Relaxed point defects in SnSi9 (P21)

Each is one defect in a periodic cell, named by the atoms that it adds and removes. Nearby atoms may have rearranged, and its site needn't be the most stable one. Unless it was free, the lattice is the bulk crystal's, which may come from another functional.

One Si vacancy (Si71Sn8, charge -3, atomic moments summing to 0.4 μB), loosely relaxed in r2SCAN:
79
Lattice="-3.3813 6.4637 9.7669 3.3813 6.4637 -9.7669 -13.5232 0 0.0022" pbc="T T T"
Si -4.967 5.59 -7.963
Sn -8.822 6.419 -8.005
Sn -2.443 6.428 -7.878
Si 2.16 5.623 -7.823
Si 1.108 6.449 -5.87
Si -1.118 5.604 -5.76
Si -5.664 6.406 -5.845
Si -5.677 8.813 -5.833
Si 1.075 8.848 -5.832
Si -7.873 5.613 -5.7
Si -9.097 8.822 -4.065
Si -2.31 8.832 -4.046
Si -11.274 3.221 -3.936
Si -4.525 3.19 -3.939
Si -11.278 5.626 -3.942
Si -4.492 5.594 -3.945
Si -9.054 6.456 -3.865
Si -2.269 6.455 -3.882
Si -11.282 9.699 -3.942
Si -4.51 9.671 -3.947
Si -12.206 2.337 -1.965
Si -5.506 2.325 -1.969
Sn -1.105 3.234 -1.954
Si -5.616 6.437 -2.034
Si -12.331 6.512 -2.012
Si -5.483 8.811 -1.983
Sn -7.968 3.156 -1.88
Si -7.9 5.773 -1.908
Si -1.084 5.836 -1.929
Si -12.14 8.902 -1.894
Sn -7.908 9.721 -1.946
Sn -1.076 9.732 -1.937
Si -11.221 5.597 -0.165
Si -4.464 5.584 -0.165
Si -4.474 12.062 -0.172
Si -10.035 12.512 -0.052
Si -4.517 3.212 -0.016
Si -11.26 3.255 -0.006
Si -9.051 6.455 0.025
Si -2.284 6.468 0.009
Si -4.506 9.693 -0.019
Si -11.116 9.986 -0.02
Si -2.265 12.918 -0.002
Si -9.212 2.088 0.164
Si -2.331 2.362 0.161
Si -9.095 8.797 0.167
Si -2.32 8.84 0.159
Si -12.36 9.127 1.846
Si -12.443 2.563 1.922
Si -5.728 2.565 1.911
Sn -12.395 6.519 1.937
Sn -5.689 6.454 1.946
Si -5.699 9.053 1.924
Si -8.03 3.154 1.957
Si -1.188 3.231 2.031
Si -8.112 5.541 1.969
Si -1.311 5.606 1.98
Si -7.977 9.704 2.027
Si -1.147 9.711 2.013
Si -11.276 3.213 3.869
Si -4.532 3.219 3.86
Si -9.064 8.829 3.932
Si -2.279 8.858 3.926
Si -11.278 9.705 3.877
Si -4.51 9.692 3.868
Si -9.025 6.425 3.957
Si -2.281 6.454 3.956
Si -11.219 5.584 4.06
Si -4.477 5.594 4.065
Si -12.471 8.807 5.69
Si -5.706 8.814 5.706
Si -14.649 5.641 5.864
Si -7.883 5.609 5.879
Si -12.417 6.431 5.886
Si -5.626 6.444 5.946
Si -9.098 6.417 7.767
Si -4.331 5.864 7.881
Si -11.482 5.848 7.985
Si -15.464 6.432 7.954

One interstitial Sn atom (Si72Sn9, charge +2), loosely relaxed in r2SCAN:
81
Lattice="-3.3813 6.4637 9.7669 3.3813 6.4637 -9.7669 -13.5232 0 0.0022" pbc="T T T"
Si -5.657 6.466 -9.757
Si 1.128 6.45 -9.747
Si -4.698 5.615 -7.786
Si 2.079 5.607 -7.78
Sn -9.023 6.485 -7.832
Sn -2.263 6.459 -7.804
Si -5.653 6.442 -5.804
Si 1.11 6.469 -5.828
Si 1.104 8.855 -5.834
Si -7.841 5.6 -5.723
Si -1.067 5.616 -5.682
Si -5.706 8.818 -5.742
Si -9.096 8.862 -4.081
Si -11.304 3.231 -3.974
Si -11.26 5.618 -3.956
Si -9.079 6.507 -3.963
Si -2.314 8.841 -4.044
Si -11.277 9.699 -3.956
Si -4.49 3.241 -3.943
Si -4.462 5.624 -3.939
Si -2.259 6.483 -3.862
Si -4.493 9.696 -3.922
Sn -8.003 3.153 -2.157
Si -12.196 2.367 -1.984
Si -5.448 2.373 -1.979
Sn -1.091 3.256 -1.968
Si -7.914 5.874 -2.021
Si -12.331 6.475 -2.042
Si -5.558 6.493 -2.042
Si -12.212 8.833 -1.992
Si -5.458 8.858 -1.954
Sn -7.888 9.717 -1.962
Si -1.074 5.837 -1.934
Sn -1.104 9.72 -1.947
Si -11.229 5.606 -0.165
Si -11.213 12.074 -0.172
Si -4.329 5.655 -0.148
Si -4.438 12.08 -0.149
Si -4.358 3.21 0.003
Si -11.268 3.255 -0.016
Sn -6.775 4.473 0.025
Si -9.078 6.507 0.017
Si -2.167 6.527 0.026
Si -11.259 9.715 -0.041
Si -4.482 9.719 -0.001
Si -2.205 2.334 0.162
Si -9.105 2.367 0.164
Si -9.087 8.868 0.158
Si -2.301 8.871 0.171
Si -12.415 2.6 1.93
Si -12.431 9.07 1.889
Si -5.683 9.12 1.927
Si -5.627 2.58 1.986
Si -1.156 3.247 2.044
Si -1.293 5.607 1.996
Sn -12.395 6.489 1.957
Sn -5.594 6.548 2.037
Si -7.959 9.71 2.034
Si -1.175 9.715 2.039
Si -7.984 3.2 2.127
Si -8.121 5.654 2.074
Si -11.266 9.71 3.827
Si -11.263 3.241 3.876
Si -4.477 3.249 3.922
Si -2.319 8.858 3.917
Si -4.521 9.719 3.879
Si -9.063 6.5 4.046
Si -2.255 6.473 3.954
Si -9.058 8.877 3.956
Si -11.221 5.589 4.067
Si -4.427 5.6 4.119
Si -12.558 8.76 5.527
Si -5.696 8.839 5.706
Si -14.636 5.618 5.833
Si -7.849 5.63 5.862
Si -12.426 6.427 5.882
Si -5.642 6.482 5.917
Si -15.723 6.474 7.738
Si -11.239 5.843 7.841
Si -4.467 5.834 7.848
Si -8.964 6.468 7.763

One interstitial Sn atom (Si72Sn9, charge -2), loosely relaxed in r2SCAN:
81
Lattice="-3.3813 6.4637 9.7669 3.3813 6.4637 -9.7669 -13.5232 0 0.0022" pbc="T T T"
Sn -2.238 6.476 -7.778
Sn -8.09 6.766 -7.76
Si 1.065 5.268 -7.708
Si -4.695 5.646 -7.742
Si -5.638 8.865 -5.795
Si 1.126 8.871 -5.812
Si -5.547 6.473 -5.709
Si 1.149 6.492 -5.737
Si -1.052 5.642 -5.626
Si -7.71 5.601 -5.509
Si -2.287 8.839 -4.027
Si -9.037 8.871 -4.04
Si -11.232 3.237 -3.918
Si -4.475 3.261 -3.906
Si -11.192 5.635 -3.898
Si -11.228 9.707 -3.934
Si -4.456 9.706 -3.922
Si -4.411 5.642 -3.84
Si -8.992 6.513 -3.811
Si -2.234 6.481 -3.798
Si -5.433 2.384 -1.961
Si -12.285 6.494 -1.997
Si -5.556 6.494 -1.983
Si -12.16 8.861 -1.953
Si -12.163 2.393 -1.941
Sn -1.085 3.241 -1.927
Sn -7.858 3.273 -1.915
Si -1.029 5.838 -1.894
Si -7.826 5.863 -1.88
Si -5.413 8.858 -1.949
Sn -1.073 9.727 -1.899
Sn -7.831 9.754 -1.932
Si -10.959 12.059 -0.387
Si -4.499 12.094 -0.199
Si -4.427 5.603 -0.14
Si -11.149 5.661 -0.141
Si -2.337 0.024 -0.02
Si -8.871 0.066 -0.014
Si -4.475 3.245 0.011
Si -11.212 3.305 0.019
Si -2.25 6.453 0.002
Si -11.155 9.734 -0.021
Si -4.466 9.74 0.017
Si -8.971 6.497 0.058
Si -9.052 2.399 0.213
Si -2.303 2.378 0.189
Si -2.327 8.798 0.174
Si -8.994 8.853 0.186
Sn -13.42 11.65 0.87
Si -5.642 2.605 1.956
Si -12.397 2.679 1.95
Si -1.162 3.241 2.045
Si -8.033 5.623 2.014
Si -1.283 5.617 1.968
Sn -5.599 6.498 1.978
Sn -12.378 6.559 1.951
Si -5.632 9.097 1.964
Si -12.411 9.214 1.961
Si -7.911 3.251 2.069
Si -1.296 9.597 2.11
Si -7.906 9.741 2.062
Si -4.478 3.228 3.908
Si -11.228 3.297 3.902
Si -2.241 6.426 3.947
Si -11.217 9.74 3.937
Si -4.479 9.746 3.915
Si -8.975 6.491 3.974
Si -2.327 8.795 4.043
Si -9.007 8.887 3.97
Si -4.421 5.588 4.079
Si -11.171 5.659 4.072
Si -12.428 8.86 5.73
Si -5.68 8.857 5.721
Si -14.589 5.63 5.8
Si -7.788 5.637 5.826
Si -12.391 6.496 5.877
Si -5.593 6.499 5.88
Si -15.668 6.491 7.699
Si -8.931 6.493 7.675
Si -4.435 5.843 7.847
Si -11.172 5.877 7.783

One interstitial Sn atom (Si72Sn9, charge -4), loosely relaxed in r2SCAN:
81
Lattice="-3.3813 6.4637 9.7669 3.3813 6.4637 -9.7669 -13.5232 0 0.0022" pbc="T T T"
Si 1.114 5.285 -7.908
Sn -2.235 6.471 -7.855
Sn -8.002 6.84 -7.887
Si -4.679 5.636 -7.83
Sn -10.045 5.428 -6.696
Si 1.123 8.85 -5.891
Si -5.455 6.502 -5.779
Si 1.105 6.477 -5.807
Si -5.633 8.877 -5.849
Si -1.103 5.628 -5.686
Si -7.558 5.595 -5.465
Si -2.303 8.827 -4.09
Si -9.067 8.855 -4.129
Si -4.443 3.245 -3.962
Si -11.219 3.272 -4.011
Si -11.25 9.688 -3.994
Si -4.479 9.696 -3.957
Si -4.4 5.633 -3.88
Si -11.218 5.652 -3.934
Si -8.991 6.501 -3.858
Si -2.228 6.472 -3.829
Si -12.123 2.386 -2.022
Si -5.417 2.378 -2.018
Sn -1.043 3.234 -1.979
Sn -7.856 3.267 -1.967
Si -12.295 6.507 -1.997
Si -5.567 6.485 -2.031
Si -12.192 8.861 -1.989
Si -5.475 8.851 -2.005
Sn -7.901 9.737 -1.991
Sn -1.113 9.708 -1.97
Si -1.024 5.831 -1.928
Si -7.834 5.865 -1.911
Si -11.118 12.06 -0.335
Si -4.425 5.588 -0.193
Si -11.143 5.659 -0.172
Si -4.446 12.107 -0.243
Si -11.187 3.301 -0.056
Si -4.49 9.737 -0.055
Si -4.466 3.238 -0.048
Si -2.257 6.428 -0.046
Si -8.976 6.517 0.029
Si -11.245 9.739 -0.028
Si -9.057 2.353 0.148
Si -2.294 2.379 0.114
Si -2.365 8.766 0.088
Si -9.063 8.877 0.155
Si -5.642 2.599 1.894
Si -12.374 2.712 1.876
Si -1.263 5.608 1.925
Sn -5.604 6.491 1.926
Sn -12.356 6.558 1.909
Si -5.647 9.097 1.9
Si -12.454 9.199 1.932
Si -7.911 3.235 2.002
Si -1.157 3.225 1.987
Si -8.036 5.612 1.972
Si -1.28 9.641 1.963
Si -7.919 9.731 2.014
Si -4.478 3.222 3.848
Si -11.222 3.306 3.848
Si -4.482 9.738 3.845
Si -2.23 6.45 3.9
Si -8.963 6.474 3.937
Si -2.286 8.835 3.915
Si -8.996 8.862 3.927
Si -11.196 9.759 3.876
Si -4.411 5.592 4.031
Si -11.173 5.665 4.032
Si -5.647 8.84 5.679
Si -12.424 8.885 5.662
Si -14.58 5.623 5.752
Si -7.788 5.622 5.794
Si -12.391 6.509 5.833
Si -5.586 6.47 5.852
Si -11.182 5.863 7.748
Si -15.671 6.488 7.656
Si -8.932 6.484 7.651
Si -4.424 5.84 7.796
Si -12.338 6.471 9.687
Si -5.658 6.503 9.669

One interstitial Sn atom (Si72Sn9, charge +1, atomic moments summing to 0.3 μB), loosely relaxed in r2SCAN:
81
Lattice="-3.3813 6.4637 9.7669 3.3813 6.4637 -9.7669 -13.5232 0 0.0022" pbc="T T T"
Si 1.128 6.452 -9.75
Si -4.704 5.616 -7.785
Si 2.084 5.608 -7.784
Sn -9.015 6.483 -7.842
Sn -2.269 6.466 -7.805
Si -5.657 6.435 -5.794
Si 1.119 6.473 -5.834
Si 1.103 8.858 -5.837
Si -7.841 5.594 -5.729
Si -1.062 5.62 -5.69
Si -5.709 8.808 -5.714
Si -9.094 8.866 -4.081
Si -11.298 3.233 -3.982
Si -11.25 5.624 -3.967
Si -9.069 6.511 -3.978
Si -2.318 8.838 -4.047
Si -11.278 9.699 -3.959
Si -4.498 3.242 -3.927
Si -4.462 5.627 -3.931
Si -2.255 6.478 -3.865
Si -4.495 9.694 -3.903
Sn -8.024 3.15 -2.165
Si -12.184 2.372 -1.991
Si -5.463 2.374 -1.966
Sn -1.082 3.257 -1.963
Si -7.906 5.874 -2.034
Si -12.325 6.471 -2.049
Si -5.555 6.494 -2.037
Si -12.213 8.833 -1.994
Sn -7.886 9.711 -1.951
Sn -1.106 9.72 -1.951
Si -1.066 5.839 -1.935
Si -5.453 8.858 -1.943
Si -11.228 5.603 -0.172
Si -4.331 5.661 -0.15
Si -11.199 12.08 -0.186
Si -4.441 12.077 -0.14
Si -9.027 0.014 0.01
Si -4.369 3.221 0.007
Si -11.266 3.252 -0.014
Sn -6.803 4.465 0.033
Si -9.07 6.491 0.011
Si -2.155 6.533 0.017
Si -11.253 9.717 -0.046
Si -4.483 9.715 0.012
Si -2.216 2.338 0.157
Si -9.099 2.38 0.178
Si -9.086 8.855 0.165
Si -2.293 8.873 0.17
Si -12.416 2.601 1.935
Sn -12.39 6.491 1.949
Si -12.43 9.071 1.882
Si -5.688 9.114 1.938
Si -5.643 2.59 1.982
Si -1.158 3.248 2.038
Si -1.288 5.61 1.987
Sn -5.605 6.539 2.034
Si -7.963 9.709 2.039
Si -1.174 9.716 2.038
Si -8.004 3.197 2.147
Si -8.14 5.642 2.081
Si -11.266 9.704 3.823
Si -11.259 3.24 3.881
Si -4.484 3.245 3.918
Si -2.256 6.472 3.946
Si -2.321 8.86 3.916
Si -4.524 9.72 3.884
Si -9.056 8.878 3.964
Si -11.213 5.593 4.064
Si -4.431 5.599 4.117
Si -9.051 6.502 4.052
Si -12.559 8.753 5.51
Si -5.699 8.845 5.715
Si -14.638 5.618 5.827
Si -7.85 5.628 5.872
Si -12.424 6.423 5.875
Si -5.641 6.484 5.916
Si -15.716 6.479 7.73
Si -11.242 5.841 7.841
Si -4.462 5.838 7.845
Si -8.966 6.466 7.771

One interstitial Sn atom (Si72Sn9, charge -1, atomic moments summing to 0.3 μB), loosely relaxed in r2SCAN:
81
Lattice="-3.3813 6.4637 9.7669 3.3813 6.4637 -9.7669 -13.5232 0 0.0022" pbc="T T T"
Si -4.649 5.632 -7.757
Sn -2.216 6.49 -7.771
Si 0.925 5.213 -7.693
Sn -8.548 6.673 -7.726
Si -5.55 6.488 -5.759
Si -5.623 8.879 -5.8
Si 1.139 8.869 -5.803
Si 1.155 6.487 -5.748
Si -7.712 5.615 -5.572
Si -1.049 5.648 -5.612
Si -2.289 8.832 -4.056
Si -9.029 8.866 -4.039
Si -11.218 3.245 -3.9
Si -4.46 3.265 -3.918
Si -11.19 5.639 -3.896
Si -4.421 5.648 -3.878
Si -11.217 9.702 -3.919
Si -4.451 9.712 -3.927
Si -8.982 6.506 -3.829
Si -2.24 6.484 -3.795
Si -5.41 2.387 -1.966
Si -12.283 6.502 -1.989
Si -5.546 6.5 -2.003
Si -5.408 8.863 -1.953
Si -12.16 2.392 -1.929
Sn -1.077 3.243 -1.93
Sn -7.827 3.289 -1.923
Si -1.028 5.838 -1.886
Si -7.814 5.875 -1.89
Si -12.16 8.873 -1.933
Sn -1.086 9.72 -1.94
Sn -7.829 9.75 -1.93
Si -4.417 5.604 -0.159
Si -10.967 12.138 -0.207
Si -4.492 12.087 -0.19
Si -11.141 5.654 -0.138
Si -2.344 0.043 -0.024
Si -8.835 0.075 -0.01
Si -4.454 3.247 0.005
Si -11.187 3.295 0.016
Si -2.244 6.446 0.018
Si -8.968 6.509 0.047
Si -4.456 9.735 0.017
Si -11.173 9.768 0.022
Si -9.012 2.417 0.194
Si -2.278 2.391 0.199
Si -2.318 8.788 0.16
Si -9.008 8.866 0.189
Sn -13.631 11.519 0.709
Si -5.627 2.613 1.947
Si -12.367 2.705 1.959
Si -8.018 5.634 2.001
Si -1.273 5.625 1.998
Sn -12.362 6.525 1.965
Sn -5.584 6.505 1.959
Si -12.397 9.144 1.98
Si -5.619 9.096 1.961
Si -1.137 3.25 2.062
Si -7.892 3.267 2.064
Si -1.283 9.577 2.108
Si -7.892 9.733 2.059
Si -4.463 3.234 3.897
Si -11.21 3.297 3.915
Si -11.208 9.735 3.929
Si -4.46 9.757 3.903
Si -2.232 6.43 3.988
Si -8.966 6.496 3.964
Si -8.996 8.887 3.967
Si -4.414 5.594 4.067
Si -11.158 5.659 4.088
Si -2.306 8.8 4.062
Si -12.415 8.867 5.738
Si -5.666 8.87 5.705
Si -14.576 5.627 5.85
Si -7.787 5.641 5.816
Si -12.376 6.504 5.899
Si -5.598 6.516 5.852
Si -8.914 6.496 7.676
Si -11.152 5.871 7.794
Si -4.446 5.852 7.809
Si -15.651 6.487 7.769

One interstitial Si atom (Si73Sn8, charge -2), loosely relaxed in r2SCAN:
81
Lattice="-3.3813 6.4637 9.7669 3.3813 6.4637 -9.7669 -13.5232 0 0.0022" pbc="T T T"
Sn -2.292 6.617 -7.858
Si -4.696 5.589 -7.839
Si 2.063 5.567 -7.777
Sn -9.034 6.459 -7.815
Si -5.671 6.403 -5.871
Si -1.095 5.625 -5.751
Si 1.108 6.441 -5.82
Si -5.765 8.776 -5.773
Si 1.08 8.838 -5.839
Si -7.849 5.559 -5.712
Si -9.12 8.808 -4.063
Si -2.337 8.815 -4.086
Si -11.241 3.198 -3.96
Si -4.516 3.212 -3.981
Si -11.233 5.594 -3.952
Si -4.497 5.603 -4.017
Si -4.521 9.664 -3.966
Si -9.03 6.443 -3.889
Si -2.293 6.45 -3.922
Si -11.291 9.675 -3.941
Si -12.379 6.449 -2.097
Si -5.604 6.475 -2.137
Si -12.208 2.345 -2.008
Si -5.424 2.347 -1.999
Sn -1.088 3.251 -1.996
Si -1.114 5.84 -1.982
Si -12.254 8.806 -1.993
Si -5.457 8.834 -1.983
Sn -7.898 9.685 -1.963
Sn -1.158 9.677 -1.951
Sn -7.854 3.235 -1.898
Si -7.868 5.812 -1.92
Si -4.389 5.506 -0.422
Si -11.288 5.586 -0.228
Si -11.233 12.038 -0.167
Si -4.439 12.09 -0.159
Si -4.356 3.17 -0.095
Si -11.284 3.226 -0.039
Si -9.14 6.458 -0.037
Si -2.292 6.466 -0.011
Si -11.29 9.679 -0.025
Si -4.514 9.728 -0.007
Si -9.058 12.9 -0.027
Si -2.247 12.894 0.029
Si -2.211 2.319 0.116
Si -9.121 8.814 0.142
Si -9.136 2.325 0.161
Si -2.365 8.81 0.179
Si -6.359 4.979 0.933
Si -12.437 2.592 1.927
Si -5.705 2.884 1.878
Si -8.39 5.49 1.937
Sn -12.435 6.432 1.934
Si -12.451 9.024 1.923
Si -5.696 9.057 1.916
Si -1.186 3.224 2.021
Si -1.37 5.595 1.978
Sn -4.734 6.691 2.033
Si -7.976 9.678 2
Si -1.202 9.659 2.03
Si -8.133 3.163 2.086
Si -11.302 3.221 3.898
Si -4.502 3.245 3.893
Si -9.014 6.461 3.949
Si -9.063 8.843 3.911
Si -2.303 8.822 3.94
Si -11.28 9.661 3.873
Si -4.515 9.717 3.857
Si -2.199 6.43 4.022
Si -11.205 5.587 4.058
Si -4.348 5.552 4.282
Si -12.44 8.81 5.723
Si -5.706 8.836 5.687
Si -7.858 5.598 5.813
Si -14.562 5.597 5.882
Si -12.374 6.444 5.902
Si -5.664 6.481 5.941
Si -15.731 6.445 7.738
Si -8.941 6.447 7.727
Si -11.214 5.81 7.834
Si -4.484 5.804 7.857

One interstitial Si atom (Si73Sn8, charge -4), loosely relaxed in r2SCAN:
81
Lattice="-3.3813 6.4637 9.7669 3.3813 6.4637 -9.7669 -13.5232 0 0.0022" pbc="T T T"
Sn -9.992 6.732 -8.857
Si 1.621 5.459 -7.773
Si -4.672 5.624 -7.759
Sn -2.224 6.463 -7.796
Si -7.632 6.85 -7.677
Si 1.099 6.462 -5.754
Si -5.606 8.834 -5.799
Si 1.15 8.851 -5.833
Si -7.746 5.625 -5.718
Si -5.543 6.441 -5.737
Si -1.08 5.618 -5.639
Si -9.031 8.845 -4.071
Si -2.249 8.824 -4.034
Si -11.257 3.235 -3.925
Si -4.469 3.216 -3.927
Si -11.217 5.63 -3.913
Si -4.405 5.605 -3.861
Si -8.995 6.481 -3.932
Si -11.223 9.695 -3.945
Si -4.423 9.703 -3.938
Si -2.226 6.46 -3.803
Si -5.432 2.365 -1.968
Sn -7.854 3.266 -1.953
Si -7.848 5.864 -1.959
Si -12.293 6.491 -1.991
Si -5.564 6.472 -2.022
Si -5.404 8.832 -1.991
Si -12.183 2.359 -1.946
Sn -1.097 3.211 -1.9
Si -1.041 5.817 -1.878
Si -12.148 8.876 -1.932
Sn -7.843 9.705 -1.946
Sn -1.073 9.708 -1.91
Si -4.445 5.603 -0.163
Si -4.605 12.022 -0.228
Si -11.171 5.604 -0.144
Si -11.065 12.133 -0.071
Si -11.188 3.234 -0.001
Si -4.462 3.243 -0.001
Si -2.258 6.448 0.027
Si -9.008 6.492 0.008
Si -4.495 9.683 -0.007
Si -2.47 12.884 -0.045
Si -11.21 9.768 0.058
Si -2.301 2.322 0.203
Si -9.013 2.351 0.171
Si -2.317 8.807 0.168
Si -9.055 8.864 0.191
Si -12.284 2.5 1.94
Si -5.632 2.596 1.939
Sn -12.386 6.504 1.939
Si -12.432 9.117 1.944
Si -7.912 3.226 2.043
Si -1.085 3.196 2.025
Si -8.064 5.597 1.964
Si -1.303 5.578 1.991
Sn -5.621 6.464 1.966
Si -5.648 9.066 1.956
Si -7.912 9.721 2.052
Si -1.221 9.663 2.054
Si -4.452 3.214 3.895
Si -11.186 3.251 3.9
Si -8.985 6.471 3.928
Si -9.026 8.87 3.937
Si -11.244 9.733 3.878
Si -4.48 9.718 3.908
Si -11.174 5.626 4.049
Si -2.244 6.434 3.959
Si -2.287 8.831 3.976
Si -4.419 5.579 4.076
Si -5.66 8.821 5.723
Si -12.45 8.862 5.697
Si -14.603 5.624 5.835
Si -7.789 5.633 5.801
Si -12.4 6.482 5.837
Si -5.579 6.455 5.89
Si -8.964 6.466 7.648
Si -11.201 5.833 7.739
Si -15.665 6.457 7.797
Si -4.459 5.836 7.881
Si -12.237 6.48 9.715

One interstitial Si atom (Si73Sn8, charge +1, atomic moments summing to 0.4 μB), loosely relaxed in r2SCAN:
81
Lattice="-3.3813 6.4637 9.7669 3.3813 6.4637 -9.7669 -13.5232 0 0.0022" pbc="T T T"
Si 1.123 6.466 -9.752
Si -5.648 6.455 -9.737
Si -4.676 5.593 -7.779
Si 2.086 5.6 -7.794
Sn -9.002 6.469 -7.798
Sn -2.245 6.459 -7.801
Si -5.627 6.437 -5.803
Si 1.13 6.446 -5.819
Si -5.622 8.834 -5.774
Si 1.106 8.834 -5.815
Si -7.815 5.598 -5.678
Si -1.055 5.59 -5.686
Si -2.291 8.816 -4.056
Si -11.256 3.216 -3.957
Si -9.104 8.785 -4.001
Si -4.484 3.218 -3.93
Si -11.242 5.603 -3.939
Si -4.47 5.611 -3.924
Si -2.259 6.456 -3.869
Si -11.264 9.681 -3.938
Si -4.462 9.683 -3.905
Si -9.031 6.435 -3.849
Si -12.364 6.5 -2.073
Si -12.227 2.314 -2.027
Si -5.434 2.357 -1.962
Si -5.57 6.461 -2.017
Si -12.218 8.848 -1.969
Si -5.438 8.823 -1.951
Sn -7.86 3.236 -1.937
Sn -1.105 3.241 -1.947
Si -7.843 5.816 -1.912
Si -1.089 5.824 -1.93
Sn -7.866 9.695 -1.927
Sn -1.117 9.704 -1.942
Si -11.242 5.598 -0.188
Si -4.425 5.588 -0.169
Si -11.202 12.06 -0.155
Si -11.283 3.228 -0.057
Si -4.431 12.057 -0.145
Si -4.461 3.233 -0.012
Si -9.037 6.463 0.015
Si -2.258 6.468 0.01
Si -11.237 9.696 -0.003
Si -4.473 9.7 0.005
Si -9.081 2.363 0.169
Si -2.29 2.361 0.166
Si -9.069 8.829 0.189
Si -2.304 8.826 0.166
Si -12.43 2.611 1.946
Si -5.612 2.577 1.93
Si -12.407 9.075 1.944
Si -5.648 9.064 1.942
Si -1.186 3.231 2.045
Si -10.278 4.422 1.956
Si -8.02 5.615 2.003
Si -1.34 5.584 1.987
Sn -12.452 6.483 1.967
Sn -5.572 6.489 1.952
Si -7.925 9.689 2.048
Si -1.164 9.69 2.026
Si -7.897 3.212 2.06
Si -4.48 3.227 3.893
Si -2.268 8.843 3.934
Si -11.241 9.694 3.899
Si -4.478 9.693 3.893
Si -11.229 3.202 3.977
Si -8.983 6.458 3.999
Si -2.263 6.454 3.963
Si -9.028 8.856 3.958
Si -11.173 5.577 4.124
Si -4.442 5.587 4.087
Si -12.454 8.839 5.717
Si -5.683 8.825 5.709
Si -14.616 5.603 5.833
Si -7.83 5.607 5.873
Si -12.419 6.481 5.921
Si -5.631 6.465 5.905
Si -15.726 6.429 7.735
Si -4.474 5.816 7.846
Si -8.95 6.459 7.763
Si -11.229 5.829 7.854

One interstitial Si atom (Si73Sn8, charge -1, atomic moments summing to 0.3 μB), loosely relaxed in r2SCAN:
81
Lattice="-3.3813 6.4637 9.7669 3.3813 6.4637 -9.7669 -13.5232 0 0.0022" pbc="T T T"
Si 1.135 6.459 -9.755
Si -4.692 5.595 -7.802
Si 2.092 5.596 -7.801
Sn -9 6.468 -7.829
Sn -2.29 6.587 -7.847
Si -5.655 6.392 -5.811
Si 1.13 6.449 -5.836
Si 1.096 8.844 -5.85
Si -7.841 5.568 -5.708
Si -1.073 5.626 -5.742
Si -5.741 8.762 -5.739
Si -9.098 8.816 -4.074
Si -2.313 8.827 -4.086
Si -11.239 3.211 -3.971
Si -4.498 3.211 -3.952
Si -11.207 5.603 -3.968
Si -11.274 9.681 -3.958
Si -4.471 5.6 -3.946
Si -9.002 6.458 -3.879
Si -2.271 6.463 -3.916
Si -4.496 9.671 -3.948
Si -12.352 6.454 -2.113
Si -12.216 2.354 -2.018
Si -5.417 2.36 -1.965
Sn -1.098 3.25 -1.991
Si -1.071 5.834 -2.003
Si -5.542 6.46 -2.023
Si -12.225 8.811 -2.002
Si -5.443 8.828 -1.973
Sn -7.88 9.682 -1.964
Sn -1.121 9.701 -1.966
Sn -7.858 3.222 -1.935
Si -7.823 5.801 -1.908
Si -11.274 5.591 -0.236
Si -4.301 5.61 -0.229
Si -11.215 12.033 -0.185
Si -11.287 3.233 -0.053
Si -4.43 12.083 -0.15
Si -4.385 3.25 -0.042
Si -9.121 6.45 -0.047
Si -2.164 6.487 -0.041
Si -11.262 9.674 -0.033
Si -4.482 9.714 -0.012
Si -9.045 12.883 -0.014
Si -9.155 2.302 0.116
Si -2.239 2.352 0.131
Si -9.09 8.81 0.153
Si -2.308 8.835 0.155
Si -6.766 4.786 0.799
Si -12.41 2.594 1.922
Si -5.699 2.808 1.895
Sn -12.384 6.452 1.943
Si -12.427 9.041 1.915
Si -5.672 9.059 1.911
Si -1.158 3.229 2.019
Si -8.767 5.373 1.995
Si -1.296 5.596 1.96
Sn -5.327 6.513 1.991
Si -7.949 9.681 2.016
Si -1.171 9.693 2.016
Si -8.196 3.135 2.061
Si -11.274 3.232 3.89
Si -4.488 3.253 3.88
Si -2.282 8.85 3.921
Si -9.046 8.857 3.933
Si -11.267 9.673 3.867
Si -4.503 9.71 3.856
Si -9.015 6.477 4.01
Si -2.201 6.459 3.956
Si -11.203 5.594 4.086
Si -4.359 5.588 4.158
Si -12.446 8.807 5.697
Si -5.696 8.833 5.683
Si -14.595 5.606 5.843
Si -7.828 5.602 5.839
Si -12.401 6.446 5.908
Si -5.626 6.475 5.907
Si -15.721 6.454 7.728
Si -8.931 6.455 7.744
Si -11.21 5.81 7.837
Si -4.469 5.824 7.845
